Relaxed point defects in PbAsO2Cl (P212121)

Each is one defect in a periodic cell, named by the atoms that it adds and removes. Nearby atoms may have rearranged, and its site needn't be the most stable one. Unless it was free, the lattice is the bulk crystal's, which may come from another functional.

As in place of one O atom (As17Cl16O31Pb16, charge +2, atomic moments summing to 0.6 μB), loosely relaxed in r2SCAN:
80
Lattice="7.0074 9.985 0 7.0074 -9.985 0 7.0074 0 -11.4489" pbc="T T T"
Pb 13.479 5.043 -11.383
As 13.354 -8.802 -11.092
Cl 14.531 -2.361 -11.118
As 13.464 1.176 -11.088
Cl 14.503 7.657 -11.096
O 16.292 2.562 -10.691
O 11.958 0.668 -10.391
O 18.808 0.816 -10.422
O 9.376 2.439 -10.398
O 13.738 -7.55 -9.766
O 13.762 2.397 -9.741
O 15.065 4.713 -9.649
Pb 16.614 -2.833 -9.318
As 15.374 3.065 -9.167
Pb 9.35 -3.392 -8.965
As 8.351 2.436 -8.892
Cl 11.498 -5.295 -8.696
Cl 16.268 -0.12 -8.601
Cl 11.498 4.859 -8.635
As 14.917 -5.157 -8.513
Cl 9.662 -0.451 -8.491
Pb 11.575 -8.334 -8.176
Pb 11.681 1.676 -8.244
As 12.587 -1.824 -8.017
As 12.616 8.05 -8.028
O 5.873 -0.254 -7.619
O 12.868 -0.174 -7.499
O 7.214 -2.507 -7.349
O 14.217 -2.4 -7.32
O 8.678 5.372 -6.938
O 9.037 -4.286 -6.763
O 11.619 -2.404 -6.579
O 11.584 7.559 -6.591
Cl 6.538 2.682 -6.23
As 7.533 -3.786 -6.057
As 14.374 -3.641 -6.035
Cl 13.521 2.738 -6.004
Pb 7.557 -0.027 -5.901
Pb 14.554 0.089 -5.825
Pb 11.162 4.858 -5.687
Pb 10.973 -4.998 -5.579
Cl 10.03 2.361 -5.486
As 11.071 8.816 -5.354
Cl 10.032 -7.638 -5.257
As 11.113 -1.177 -5.309
O 8.423 7.408 -5.071
O 8.152 -2.528 -4.868
O 5.624 -0.714 -4.722
O 12.7 -0.843 -4.647
O 10.762 -2.481 -4.065
O 9.501 5.22 -3.968
O 10.833 7.564 -4.019
O 9.374 -4.716 -3.822
As 9.227 6.873 -3.482
As 9.141 -3.028 -3.401
Pb 8.127 3.402 -3.326
Pb 8.232 -6.652 -3.11
Cl 5.977 5.272 -2.995
Cl 8.122 0.276 -2.874
Cl 5.926 -4.78 -2.836
Cl 15.141 0.183 -2.769
Pb 5.907 -1.553 -2.535
Pb 12.96 -1.596 -2.43
As 11.901 1.989 -2.332
As 4.838 1.986 -2.24
O 11.665 0.317 -1.873
O 4.628 0.295 -1.835
O 10.262 2.537 -1.682
O 3.219 2.553 -1.516
O 8.412 4.312 -1.137
O 5.845 -7.481 -0.837
O 8.366 -5.754 -0.797
O 5.848 2.47 -0.796
Cl 4.031 -2.723 -0.375
As 9.91 3.833 -0.409
Cl 10.962 -2.599 -0.278
Pb 9.89 0.192 -0.276
Pb 6.235 -4.96 -0.071
Pb 3.023 -0.108 -0.082
As 2.894 3.754 -0.149

As in place of one O atom (As17Cl16O31Pb16, charge +4, atomic moments summing to 0.6 μB), relaxed in r2SCAN:
80
Lattice="7.0074 9.985 0 7.0074 -9.985 0 7.0074 0 -11.4489" pbc="T T T"
Pb 13.477 5.037 -11.399
As 13.296 -9.019 -11.141
As 13.442 1.222 -11.078
Cl 14.551 7.624 -11.144
O 9.366 2.429 -10.69
O 16.305 2.578 -10.666
O 11.922 0.737 -10.399
O 18.768 0.71 -10.387
Cl 14.582 -3.525 -10.046
O 13.84 -7.801 -9.808
O 13.74 2.511 -9.776
O 15.119 4.794 -9.679
As 8.487 2.354 -9.171
As 15.378 3.137 -9.168
Pb 9.379 -3.348 -9.028
Cl 11.457 -5.304 -8.882
Pb 16.898 -2.82 -8.813
Cl 9.102 0.019 -8.714
Cl 11.442 4.87 -8.686
Cl 16.175 -0.005 -8.528
Pb 11.74 1.867 -8.259
Pb 11.488 -8.372 -8.216
As 14.321 -5.333 -7.997
As 12.564 -1.663 -7.962
As 12.732 8.178 -7.998
O 5.898 -0.143 -7.521
O 12.745 -0.012 -7.418
O 7.321 -2.349 -7.298
O 14.147 -2.119 -7.098
O 8.468 5.562 -6.953
O 9.06 -4.246 -6.829
O 11.454 -2.254 -6.644
O 11.667 7.613 -6.587
Cl 6.703 3.021 -6.373
Cl 13.557 2.881 -6.178
As 7.571 -3.744 -6.1
As 14.306 -3.406 -5.87
Pb 7.655 -0.108 -5.774
Pb 14.521 0.156 -5.797
Pb 10.979 -4.934 -5.637
Cl 10.091 2.384 -5.486
Pb 11.284 4.85 -5.542
Cl 10.2 -7.636 -5.375
As 4.134 -1.145 -5.312
As 11.086 -1.14 -5.222
O 8.527 7.513 -5.004
O 8.189 -2.524 -4.858
O 5.703 -0.71 -4.676
O 12.71 -0.908 -4.622
O 10.772 -2.532 -4.058
O 10.93 7.569 -3.992
O 9.377 -4.76 -3.921
O 9.548 5.258 -3.936
As 9.162 -3.101 -3.4
As 9.319 6.909 -3.42
Pb 8.257 -6.771 -3.338
Pb 8.175 3.423 -3.302
Cl 5.911 -4.884 -3.081
Cl 5.953 5.228 -2.99
Cl 8.168 0.236 -2.858
Cl 15.084 0.132 -2.729
Pb 5.977 -1.584 -2.538
Pb 12.9 -1.681 -2.377
As 11.829 1.844 -2.355
As 4.947 1.975 -2.342
O 4.706 0.283 -1.917
O 11.551 0.197 -1.839
O 10.227 2.485 -1.706
O 3.287 2.562 -1.744
O 8.343 -5.839 -1.094
O 8.412 4.293 -1.14
O 12.813 2.33 -0.856
O 5.858 2.475 -0.84
As 9.898 -6.197 -0.433
As 9.912 3.793 -0.43
Pb 6.149 -5.256 -0.306
Cl 4.228 -2.708 -0.326
Pb 3.076 -0.113 -0.273
Pb 9.822 0.105 -0.199
Cl 10.793 -2.596 -0.034

As in place of one O atom (As17Cl16O31Pb16, charge -2, atomic moments summing to 0.6 μB), relaxed in r2SCAN:
80
Lattice="7.0074 9.985 0 7.0074 -9.985 0 7.0074 0 -11.4489" pbc="T T T"
Pb 13.522 -4.933 -11.38
Pb 13.418 5.055 -11.362
Cl 14.603 7.615 -11.292
As 13.452 -8.759 -11.099
Cl 14.625 -2.356 -11.138
As 13.44 1.226 -11.066
O 16.332 2.63 -10.653
O 9.356 2.611 -10.604
O 11.883 0.831 -10.403
O 18.933 0.752 -10.407
O 13.764 -7.502 -9.788
O 13.761 2.517 -9.799
O 15.072 -5.208 -9.596
O 15.109 4.806 -9.65
As 15.386 3.142 -9.179
As 8.362 3.116 -9.141
Pb 9.391 -3.296 -8.998
Cl 11.516 -5.19 -8.744
Cl 11.596 4.863 -8.716
Pb 16.084 -3.27 -8.633
Cl 9.294 -0.123 -8.607
Cl 16.4 -0.116 -8.534
Pb 11.602 -8.34 -8.224
As 12.608 -1.845 -8.164
Pb 11.563 1.74 -8.227
As 12.538 8.037 -8.002
O 5.808 -0.278 -7.571
O 12.7 -0.15 -7.617
O 14.18 -2.273 -7.545
O 7.18 -2.514 -7.377
O 9.07 -4.228 -6.824
O 11.567 -2.411 -6.696
O 9.054 5.337 -6.678
O 11.591 7.537 -6.512
Cl 6.485 2.472 -6.15
Cl 13.512 2.753 -6.16
As 7.53 -3.823 -6.128
Pb 14.472 -0.111 -6.028
Pb 7.561 -0.052 -5.92
Pb 11.058 -4.92 -5.674
Pb 11.136 4.844 -5.663
As 7.552 5.473 -5.724
As 10.99 -1.192 -5.471
Cl 10.055 -7.603 -5.405
Cl 10.037 2.26 -5.394
As 4.106 -1.243 -5.193
O 8.086 -2.585 -4.884
O 12.484 -0.681 -4.759
O 5.681 -0.695 -4.663
As 7.994 7.404 -4.451
O 10.714 -2.534 -4.207
O 9.363 -4.771 -3.974
O 11.13 7.47 -3.871
O 9.945 4.99 -3.621
As 9.134 -3.112 -3.476
Pb 8.149 3.465 -3.401
Pb 8.164 -6.686 -3.287
As 9.716 6.623 -2.961
Cl 6.115 -4.724 -2.927
Cl 8.184 0.273 -2.869
Cl 5.557 5.032 -2.832
Cl 15.018 0.266 -2.678
Pb 12.894 -1.738 -2.617
Pb 6.033 -1.58 -2.464
As 4.909 1.936 -2.317
As 11.867 1.987 -2.307
O 11.622 0.327 -1.87
O 4.666 0.259 -1.849
O 10.239 2.56 -1.657
O 3.283 2.504 -1.645
O 8.462 -5.707 -1.094
O 8.341 4.296 -1.14
O 5.889 2.457 -0.86
O 5.846 -7.486 -0.831
As 2.974 3.825 -0.386
As 9.882 3.872 -0.443
Pb 10.03 -0.039 -0.173
Cl 11.027 -2.612 -0.147
Cl 4.214 -2.482 -0.065
Pb 2.968 0.028 -0.148

As in place of one Cl atom (As17Cl15O32Pb16, charge +2, atomic moments summing to 1.2 μB), relaxed in r2SCAN:
80
Lattice="7.0074 9.985 0 7.0074 -9.985 0 7.0074 0 -11.4489" pbc="T T T"
Pb 13.495 4.953 -11.356
Pb 13.455 -5.256 -11.317
Cl 14.431 7.611 -11.157
As 13.451 1.189 -11.05
As 13.481 -8.821 -11.027
O 9.352 2.488 -10.609
O 16.413 2.609 -10.598
O 11.916 0.772 -10.357
O 18.924 0.795 -10.358
O 13.796 -7.497 -9.782
O 13.791 2.495 -9.804
O 15.19 -5.276 -9.577
O 15.136 4.756 -9.642
As 8.431 3.034 -9.118
As 15.39 3.106 -9.128
Pb 9.375 -3.317 -8.992
Cl 11.581 -5.217 -8.69
Pb 16.401 -3.442 -8.722
Cl 16.342 -0.146 -8.561
Cl 11.564 4.796 -8.626
Cl 9.414 -0.198 -8.49
Pb 11.619 1.626 -8.151
Pb 11.613 -8.325 -8.123
As 12.606 8.07 -8.086
As 12.67 -1.935 -7.998
O 5.877 -0.256 -7.598
O 7.208 -2.555 -7.472
O 12.893 -0.26 -7.539
O 14.264 -2.537 -7.283
O 9.068 -4.259 -6.843
O 9.063 5.685 -6.66
O 11.636 -2.444 -6.588
O 11.613 7.54 -6.629
As 7.52 -3.826 -6.184
Cl 6.559 2.677 -6.123
Cl 13.556 2.654 -6.067
As 14.532 -3.807 -5.98
Pb 7.529 0.035 -5.896
Pb 14.568 0.043 -5.859
Pb 11.021 -5.021 -5.659
Pb 11.079 4.919 -5.504
Cl 10.05 -7.668 -5.353
As 11.057 -1.168 -5.391
As 11.014 8.783 -5.421
Cl 10.062 2.328 -5.281
O 8.077 -2.55 -4.961
O 15.129 -2.565 -4.77
O 5.529 -0.689 -4.742
O 12.59 -0.735 -4.68
O 10.691 -2.443 -4.115
O 10.761 7.521 -4.094
O 9.342 -4.727 -3.964
O 9.407 5.234 -3.83
As 9.073 -3.058 -3.536
As 9.175 6.905 -3.367
Pb 8.164 -6.644 -3.266
Pb 8.067 3.354 -3.291
Cl 5.895 -4.857 -2.887
Cl 5.869 5.187 -2.94
Cl 8.089 0.209 -2.81
Cl 15.082 0.181 -2.784
Pb 5.845 -1.627 -2.65
Pb 12.937 -1.579 -2.563
As 4.898 1.891 -2.31
As 11.945 1.942 -2.287
O 4.653 0.219 -1.845
O 11.697 0.285 -1.794
O 3.273 2.465 -1.654
O 10.325 2.5 -1.57
O 8.414 4.246 -1.081
O 8.467 -5.74 -1.049
O 5.893 2.408 -0.851
O 5.936 -7.539 -0.807
Cl 10.526 -2.866 -0.463
As 8.342 -2.565 -0.376
As 2.978 3.723 -0.356
As 9.952 3.872 -0.383
Cl 4.397 -2.565 -0.121
Pb 3.038 -0.076 -0.08
Pb 9.96 0.371 -0.075

As in place of one Cl atom (As17Cl15O32Pb16, charge +4), loosely relaxed in r2SCAN:
80
Lattice="7.0074 9.985 0 7.0074 -9.985 0 7.0074 0 -11.4489" pbc="T T T"
Cl 11.156 -2.334 -11.353
Pb 13.609 -5.028 -11.265
Cl 14.983 -2.541 -11.272
Pb 13.602 5.071 -11.261
As 14.072 1.566 -11.193
Cl 14.607 7.723 -11.224
As 13.479 -8.73 -11.024
O 12.87 0.274 -10.614
O 9.453 2.547 -10.568
O 18.963 0.787 -10.357
O 16.618 2.692 -10.407
O 13.809 -7.384 -9.844
O 13.961 2.589 -9.749
O 15.266 -5.225 -9.592
O 15.249 4.893 -9.58
As 8.445 3.096 -9.103
As 15.568 3.276 -9.01
Pb 16.505 -3.323 -8.787
Cl 11.634 -5.128 -8.661
Pb 9.51 -3.249 -8.731
Cl 11.673 4.794 -8.719
Cl 9.446 -0.087 -8.606
Cl 16.364 -0.023 -8.516
Pb 11.644 -8.271 -8.147
As 12.776 -1.868 -8.06
Pb 11.798 1.745 -8.137
As 12.785 8.126 -8.145
O 5.986 -0.187 -7.667
O 12.932 -0.203 -7.534
O 7.312 -2.441 -7.268
O 14.34 -2.415 -7.24
O 11.577 7.591 -6.874
O 9.112 -4.254 -6.67
O 11.63 -2.417 -6.748
O 9.079 5.71 -6.711
Cl 13.621 2.668 -6.223
As 7.534 -3.842 -6.1
Cl 6.608 2.673 -6.058
As 14.55 -3.8 -6.041
Pb 7.585 0.099 -5.968
Pb 14.638 0.022 -5.922
Cl 10.152 2.205 -5.673
Pb 11.061 4.851 -5.658
Pb 11.143 -5.119 -5.572
As 11.04 8.712 -5.537
As 11.095 -1.246 -5.439
Cl 10.133 -7.735 -5.332
O 5.606 -0.854 -4.902
O 8.044 -2.725 -4.665
O 12.642 -0.825 -4.747
O 8.117 7.327 -4.705
O 10.813 -2.644 -4.256
O 10.839 7.317 -4.334
O 9.454 5.105 -3.873
O 9.506 -4.872 -3.815
As 9.321 -3.202 -3.374
As 9.293 6.79 -3.43
Pb 8.203 -6.745 -3.258
Pb 8.132 3.28 -3.302
Pb 6.174 -2.215 -3.19
Cl 5.818 -5.078 -3.024
Cl 5.92 4.967 -2.934
Pb 13.001 -1.702 -2.671
Cl 15.132 0.089 -2.75
Cl 7.823 0.164 -2.681
As 11.912 1.789 -2.292
As 4.895 1.86 -2.129
O 11.725 0.112 -1.806
O 3.304 2.522 -1.632
O 4.507 0.193 -1.471
O 10.316 2.286 -1.455
O 8.414 -5.829 -1.06
O 8.365 3.984 -0.983
O 5.96 -7.617 -0.907
O 5.8 2.482 -0.657
As 5.733 -0.838 -0.569
As 9.998 3.766 -0.392
As 2.953 3.82 -0.348
Pb 2.279 0.099 -0.058
Pb 10.041 0.153 -0.078

As in place of one Cl atom (As17Cl15O32Pb16, charge -2), loosely relaxed in r2SCAN:
80
Lattice="7.0074 9.985 0 7.0074 -9.985 0 7.0074 0 -11.4489" pbc="T T T"
Pb 13.52 -4.77 -11.283
Pb 13.501 5.04 -11.299
As 13.422 1.243 -11.132
As 13.447 -8.821 -11.031
Cl 14.455 7.649 -11.005
As 14.397 -2.022 -10.726
O 9.3 2.541 -10.714
O 16.376 2.552 -10.637
O 11.869 0.839 -10.447
O 18.95 0.683 -10.305
O 13.786 2.481 -9.809
O 13.812 -7.612 -9.69
O 15.155 -5.28 -9.623
O 15.185 4.747 -9.633
As 8.434 3.046 -9.168
As 15.408 3.073 -9.168
Pb 16.402 -3.268 -9.071
Pb 9.482 -3.324 -8.919
Cl 11.621 -5.255 -8.741
As 13.002 -1.931 -8.684
Cl 9.35 -0.194 -8.583
Cl 11.697 4.625 -8.645
Cl 16.582 -0.215 -8.421
Pb 11.699 1.524 -8.187
Pb 11.72 -8.366 -8.132
As 12.642 8.013 -7.984
O 13.128 -0.309 -7.923
O 14.404 -2.589 -7.577
O 5.921 -0.313 -7.487
O 7.266 -2.598 -7.397
O 9.096 -4.343 -6.821
O 9.098 5.614 -6.825
O 11.719 7.482 -6.494
As 14.55 -3.848 -6.252
O 11.629 -2.789 -6.25
As 7.593 -3.86 -6.097
Cl 13.571 2.566 -6.096
Pb 14.496 -0.127 -5.957
Cl 6.594 2.594 -6.017
Pb 7.578 -0.07 -5.759
Pb 11.118 -4.976 -5.658
Pb 11.007 4.944 -5.66
As 11.047 -1.388 -5.441
Cl 10.011 -7.831 -5.264
As 4.108 -1.212 -5.313
Cl 10.064 2.291 -5.295
O 15.131 -2.605 -5.005
O 8.198 -2.572 -4.931
O 12.548 -0.745 -4.748
O 5.629 -0.789 -4.586
O 10.695 7.517 -4.044
O 9.458 -4.696 -3.91
O 9.373 5.234 -3.906
O 10.61 -2.228 -3.794
As 9.052 6.907 -3.494
As 9.067 -3.068 -3.376
Pb 8.183 -6.605 -3.288
Pb 8.153 3.348 -3.238
Cl 5.954 -4.709 -2.976
Cl 5.928 5.221 -2.989
Cl 15.054 0.229 -2.776
Cl 8.072 0.212 -2.71
Pb 12.771 -1.588 -2.556
Pb 5.877 -1.649 -2.296
As 11.916 1.944 -2.258
As 4.863 1.965 -2.346
O 4.597 0.309 -1.833
O 11.584 0.284 -1.82
O 3.244 2.599 -1.728
O 10.283 2.611 -1.693
O 8.457 -5.608 -1.106
O 8.414 4.287 -1.059
O 5.825 2.522 -0.885
O 5.821 -7.561 -0.755
As 9.943 -6.138 -0.395
Cl 10.931 -2.657 -0.355
Cl 3.821 -2.644 -0.415
As 9.955 3.842 -0.372
Pb 2.896 0.063 -0.151
Pb 9.914 -0.022 -0.035

As in place of one Cl atom (As17Cl15O32Pb16, charge -4), loosely relaxed in r2SCAN:
80
Lattice="7.0074 9.985 0 7.0074 -9.985 0 7.0074 0 -11.4489" pbc="T T T"
Pb 16.868 0.103 -11.394
Pb 13.564 -4.749 -11.257
Pb 13.579 4.784 -11.109
As 13.512 -8.822 -10.998
Cl 14.432 7.573 -10.965
As 14.431 -2.036 -10.678
O 11.968 0.669 -10.73
O 9.409 2.603 -10.695
O 16.577 2.614 -10.446
O 19.001 0.732 -10.278
O 13.88 -7.543 -9.718
O 15.231 -5.229 -9.618
O 13.946 2.768 -9.615
O 15.417 4.883 -9.632
As 8.505 3.091 -9.168
As 15.515 3.217 -9.006
Pb 9.534 -3.178 -8.869
Pb 16.456 -3.229 -8.947
Cl 11.737 -5.113 -8.672
As 13.023 -1.873 -8.663
Cl 9.39 -0.067 -8.569
Pb 12.074 1.678 -8.635
Cl 11.769 4.822 -8.58
Cl 16.613 -0.153 -8.362
Pb 11.708 -8.265 -8.144
O 13.208 -0.239 -7.968
As 12.621 8.118 -7.995
O 14.376 -2.54 -7.501
O 5.916 -0.21 -7.507
O 7.244 -2.491 -7.354
O 9.011 -4.344 -6.829
O 9.036 5.614 -6.759
O 11.658 7.594 -6.545
O 11.426 -2.713 -6.33
As 14.489 -3.834 -6.206
As 7.529 -3.81 -6.104
Cl 6.55 2.609 -5.957
Cl 13.435 2.554 -5.974
Pb 14.419 -0.103 -5.893
Pb 7.583 -0.066 -5.783
Pb 11.036 -4.924 -5.66
Cl 9.853 -7.74 -5.465
Pb 10.955 4.937 -5.546
As 10.943 -1.356 -5.38
As 4.132 -1.188 -5.234
Cl 10 2.334 -5.239
O 8.196 -2.574 -4.924
O 15.052 -2.626 -4.925
O 12.489 -0.81 -4.717
O 5.691 -0.817 -4.591
O 10.692 7.374 -4.15
O 9.364 -4.736 -3.91
O 10.604 -2.35 -3.784
O 9.3 5.198 -3.822
As 9.065 6.895 -3.47
As 9.01 -3.103 -3.357
Pb 8.096 -6.635 -3.264
Pb 8.058 3.258 -3.117
Cl 5.837 -4.925 -2.976
Cl 5.882 5.142 -2.997
Cl 8.392 0.072 -2.832
Cl 14.886 0.219 -2.812
As 4.628 1.849 -2.649
Pb 12.707 -1.697 -2.494
O 4.134 0.226 -2.246
As 11.92 1.851 -2.219
Pb 5.995 -1.488 -2.033
O 3.157 2.615 -1.766
O 11.616 0.204 -1.725
O 10.321 2.487 -1.55
O 5.881 2.168 -1.374
O 8.449 -5.566 -1.091
O 8.437 4.143 -0.966
O 5.928 -7.611 -0.79
As 9.973 -6.107 -0.462
Cl 3.87 -2.605 -0.317
Cl 10.854 -2.644 -0.313
As 6.46 0.674 -0.308
As 10.021 3.806 -0.298
Pb 2.904 0.081 -0.224

As in place of one Cl atom (As17Cl15O32Pb16, charge +3, atomic moments summing to 0.7 μB), loosely relaxed in r2SCAN:
80
Lattice="7.0074 9.985 0 7.0074 -9.985 0 7.0074 0 -11.4489" pbc="T T T"
Pb 13.638 -5.024 -11.427
Cl 14.764 -2.398 -11.366
Pb 9.134 0.073 -11.433
Pb 13.69 4.976 -11.374
As 11.872 -0.868 -11.129
Cl 14.448 7.745 -11.134
As 13.437 -8.702 -10.972
As 13.961 1.377 -10.98
O 16.561 2.635 -10.562
O 9.418 2.501 -10.449
O 12.443 0.726 -10.311
O 18.919 0.812 -10.327
O 13.771 -7.375 -9.78
O 14.002 2.711 -9.792
O 15.248 -5.186 -9.663
O 15.366 4.905 -9.691
As 8.388 3.166 -9.058
As 15.637 3.283 -9.104
Pb 16.459 -3.318 -8.904
Pb 9.546 -3.238 -8.905
Cl 11.683 -5.09 -8.768
Cl 11.648 4.847 -8.744
Cl 9.384 -0.036 -8.545
Cl 16.315 -0.018 -8.529
Pb 11.634 -8.28 -8.08
Pb 11.713 1.783 -8.054
As 12.701 8.126 -8.069
As 12.702 -1.852 -8.025
O 5.907 -0.193 -7.562
O 12.884 -0.198 -7.483
O 14.305 -2.451 -7.371
O 7.307 -2.437 -7.376
O 9.158 -4.206 -6.836
O 9.105 5.752 -6.817
O 11.662 -2.435 -6.656
O 11.668 7.569 -6.664
As 7.6 -3.793 -6.17
Cl 13.673 2.681 -6.189
As 14.573 -3.793 -6.118
Cl 6.598 2.681 -6.053
Pb 14.639 0.016 -5.913
Pb 7.562 0.052 -5.852
Pb 11.132 -5.06 -5.656
Pb 11.08 4.993 -5.659
Cl 10.156 2.295 -5.528
Cl 10.146 -7.716 -5.387
As 11.095 -1.215 -5.391
As 11.077 8.758 -5.393
O 15.138 -2.595 -4.86
O 8.14 -2.619 -4.836
O 5.593 -0.762 -4.684
O 12.638 -0.775 -4.697
O 10.812 -2.569 -4.169
O 10.794 7.394 -4.192
O 9.446 -4.832 -3.979
O 9.408 5.171 -3.956
As 9.228 -3.174 -3.469
As 9.192 6.838 -3.452
Pb 8.215 -6.719 -3.36
Pb 8.165 3.286 -3.319
Cl 6.004 -5.016 -3.082
Cl 5.875 4.943 -2.954
Pb 6.155 -1.987 -2.782
Cl 8.175 0.113 -2.777
Cl 15.15 0.072 -2.773
Pb 12.981 -1.72 -2.645
As 11.975 1.784 -2.308
As 5.037 1.58 -2.048
O 11.782 0.125 -1.777
O 10.355 2.314 -1.573
O 5.071 -0.136 -1.384
O 3.46 2.071 -1.318
O 8.583 -5.995 -1.117
O 8.543 4.175 -1.111
O 5.952 -7.591 -0.871
Cl 4.033 -3.055 -0.892
O 6.147 2.357 -0.834
As 10.108 3.779 -0.452
As 3.062 3.602 -0.317
Pb 10.001 0.192 -0.119

As in place of one Cl atom (As17Cl15O32Pb16, charge +1, atomic moments summing to 0.5 μB), loosely relaxed in r2SCAN:
80
Lattice="7.0074 9.985 0 7.0074 -9.985 0 7.0074 0 -11.4489" pbc="T T T"
As 14.781 -2.341 -11.424
Pb 13.548 -5.085 -11.269
Pb 13.509 4.998 -11.347
Cl 14.54 7.609 -11.205
As 13.463 -8.879 -11.077
As 13.494 1.254 -11.069
O 9.363 2.443 -10.617
O 16.445 2.641 -10.584
O 18.905 0.715 -10.418
O 11.956 0.836 -10.38
O 13.793 -7.63 -9.763
O 13.816 2.552 -9.808
O 15.157 4.798 -9.639
O 15.179 -5.383 -9.524
As 8.411 2.916 -9.114
As 15.421 3.148 -9.133
Pb 9.422 -3.313 -8.97
Pb 16.343 -3.49 -8.753
Cl 11.601 -5.213 -8.654
Cl 16.334 -0.169 -8.575
Cl 11.576 4.78 -8.624
Cl 9.464 -0.218 -8.533
Pb 11.619 -8.354 -8.23
Pb 11.649 1.642 -8.149
As 12.612 8.048 -8.113
As 12.687 -1.944 -7.985
O 5.887 -0.271 -7.65
O 7.225 -2.572 -7.509
O 12.901 -0.267 -7.535
O 14.261 -2.523 -7.211
O 9.063 -4.294 -6.86
O 11.592 -2.447 -6.619
O 9.058 5.675 -6.618
O 11.648 7.536 -6.637
As 7.52 -3.829 -6.201
Cl 13.558 2.629 -6.072
Cl 6.537 2.664 -6.139
As 14.543 -3.811 -5.925
Pb 7.535 0.045 -5.943
Pb 14.584 0.009 -5.852
Pb 10.998 -5.05 -5.647
Pb 11.09 4.938 -5.515
Cl 10.038 -7.685 -5.359
As 11.051 -1.197 -5.381
As 11.058 8.783 -5.423
Cl 10.05 2.349 -5.335
O 8.1 -2.556 -5.007
O 5.573 -0.68 -4.765
O 12.609 -0.814 -4.689
O 8.139 7.413 -4.714
O 10.687 -2.485 -4.126
O 10.801 7.503 -4.123
O 9.311 -4.747 -3.968
O 9.454 5.24 -3.795
As 9.048 -3.072 -3.533
Pb 8.1 3.378 -3.271
As 9.24 6.917 -3.343
Pb 8.118 -6.646 -3.24
Cl 5.918 -4.822 -2.915
Cl 8.134 0.251 -2.896
Cl 5.859 5.191 -2.922
Cl 15.055 0.147 -2.785
Pb 5.97 -1.586 -2.625
Pb 12.879 -1.597 -2.542
As 4.928 1.924 -2.319
As 11.926 1.93 -2.308
O 11.605 0.262 -1.882
O 4.737 0.25 -1.843
O 3.302 2.436 -1.629
O 10.311 2.538 -1.599
O 8.467 -5.791 -1.058
O 8.416 4.258 -1.066
O 5.936 -7.617 -0.862
O 5.929 2.469 -0.876
As 9.973 3.886 -0.388
Cl 10.064 -2.766 -0.332
As 2.97 3.716 -0.348
Pb 3.082 -0.009 -0.095
Pb 9.896 0.304 -0.149
Cl 4.601 -2.468 -0.045

As in place of one Cl atom (As17Cl15O32Pb16, charge -1, atomic moments summing to 0.6 μB), loosely relaxed in r2SCAN:
80
Lattice="7.0074 9.985 0 7.0074 -9.985 0 7.0074 0 -11.4489" pbc="T T T"
Pb 13.532 -4.889 -11.272
Pb 13.503 5.061 -11.332
As 13.437 -8.83 -11.056
As 13.434 1.269 -11.139
Cl 14.517 7.644 -11.067
As 14.261 -2.031 -10.679
O 9.312 2.506 -10.699
O 16.372 2.568 -10.633
O 11.894 0.824 -10.449
O 18.922 0.701 -10.342
O 13.776 2.5 -9.808
O 13.798 -7.626 -9.712
O 15.158 -5.33 -9.593
O 15.166 4.758 -9.633
As 8.425 2.981 -9.16
As 15.4 3.087 -9.164
Pb 16.389 -3.405 -8.956
Pb 9.466 -3.335 -8.917
Cl 11.606 -5.256 -8.731
Cl 11.625 4.678 -8.656
Cl 9.372 -0.203 -8.586
As 12.978 -1.967 -8.524
Cl 16.509 -0.237 -8.494
Pb 11.697 1.526 -8.196
Pb 11.666 -8.37 -8.142
As 12.64 8.012 -8.014
O 13.08 -0.338 -7.831
O 14.399 -2.595 -7.495
O 5.898 -0.308 -7.534
O 7.258 -2.575 -7.393
O 9.088 -4.33 -6.803
O 9.099 5.619 -6.785
O 11.688 7.49 -6.535
O 11.651 -2.762 -6.297
As 14.558 -3.844 -6.162
As 7.581 -3.843 -6.094
Cl 6.604 2.584 -6.07
Cl 13.549 2.585 -6.105
Pb 14.509 -0.083 -5.887
Pb 7.58 -0.045 -5.838
Pb 11.112 -4.961 -5.658
Pb 11.046 4.926 -5.619
As 11.066 -1.369 -5.446
As 11.097 8.779 -5.355
Cl 10.01 -7.795 -5.29
Cl 10.059 2.301 -5.318
O 15.166 -2.589 -4.952
O 8.173 -2.566 -4.915
O 5.621 -0.764 -4.652
O 12.568 -0.749 -4.721
O 10.733 7.547 -4.04
O 9.446 -4.699 -3.906
O 9.412 5.247 -3.888
O 10.642 -2.278 -3.834
As 9.105 6.917 -3.458
As 9.078 -3.062 -3.38
Pb 8.193 -6.607 -3.295
Pb 8.138 3.368 -3.25
Cl 5.929 -4.744 -2.96
Cl 5.947 5.238 -2.988
Cl 8.082 0.221 -2.779
Cl 15.042 0.226 -2.796
Pb 5.892 -1.596 -2.457
Pb 12.778 -1.607 -2.55
As 4.868 1.977 -2.36
As 11.909 1.962 -2.273
O 4.624 0.31 -1.863
O 11.596 0.298 -1.825
O 3.244 2.578 -1.723
O 10.277 2.599 -1.684
O 8.446 -5.651 -1.087
O 8.41 4.288 -1.069
O 5.824 2.532 -0.893
O 5.833 -7.549 -0.775
As 2.938 3.815 -0.387
As 9.947 3.848 -0.374
Cl 4.021 -2.599 -0.276
Cl 10.861 -2.636 -0.33
Pb 2.933 0.042 -0.158
Pb 9.971 0.031 -0.085
